Relaxed crystal structures

CaGeBr4 (R-3m), relaxed in r2SCAN+rVV10:
{"group": "R-3m", "cell": {"a": 4.107, "c": 75.472}, "sites": [["Ca", "3a", 0, 0, 0], ["Ca", "3b", 0, 0, 0.5], ["Ge", "6c", 0, 0, 0.0833], ["Br", "6c", 0, 0, 0.1881], ["Br", "6c", 0, 0, 0.2706], ["Br", "6c", 0, 0, 0.3548], ["Br", "6c", 0, 0, 0.4372]]}

BaGeBr4 (P21), relaxed in r2SCAN+rVV10:
{"group": "P2_1", "cell": {"a": 5.007, "b": 9.528, "c": 8.094, "beta": 90.48}, "sites": [["Ba", "2a", 0.7472, 0.885, 0.4753], ["Ge", "2a", 0.397, 0.0561, 0.9416], ["Br", "2a", 0.7682, 0.921, 0.0658], ["Br", "2a", 0.2426, 0.076, 0.361], ["Br", "2a", 0.2683, 0.8509, 0.7553], ["Br", "2a", 0.7238, 0.1699, 0.7196]]}

BaPbBr4 (Pmn21), relaxed in r2SCAN+rVV10:
{"group": "Pmn2_1", "cell": {"a": 4.863, "b": 8.145, "c": 9.751}, "sites": [["Pb", "2a", 0, 0.9725, 0.115], ["Ba", "2a", 0, 0.5172, 0.4133], ["Br", "2a", 0, 0.923, 0.454], ["Br", "2a", 0, 0.3592, 0.1082], ["Br", "2a", 0, 0.7539, 0.8791], ["Br", "2a", 0, 0.2853, 0.7053]]}

PbMgBr4 (I41/a), relaxed in r2SCAN+rVV10:
{"group": "I4_1/a", "origin": 2, "cell": {"a": 6.939, "c": 15.097}, "sites": [["Mg", "4a", 0, 0.25, 0.125], ["Pb", "4b", 0, 0.25, 0.625], ["Br", "16f", 0.1696, -0.0134, 0.2093]]}

PbMgBr4 (P2/c), relaxed in r2SCAN+rVV10:
{"group": "P2/c", "cell": {"a": 6.789, "b": 7.409, "c": 7.173, "beta": 99.46}, "sites": [["Pb", "2e", 0, 0.2043, 0.25], ["Mg", "2f", 0.5, 0.6449, 0.25], ["Br", "4g", 0.2694, 0.5841, 0.5174], ["Br", "4g", 0.2564, 0.9093, 0.1082]]}
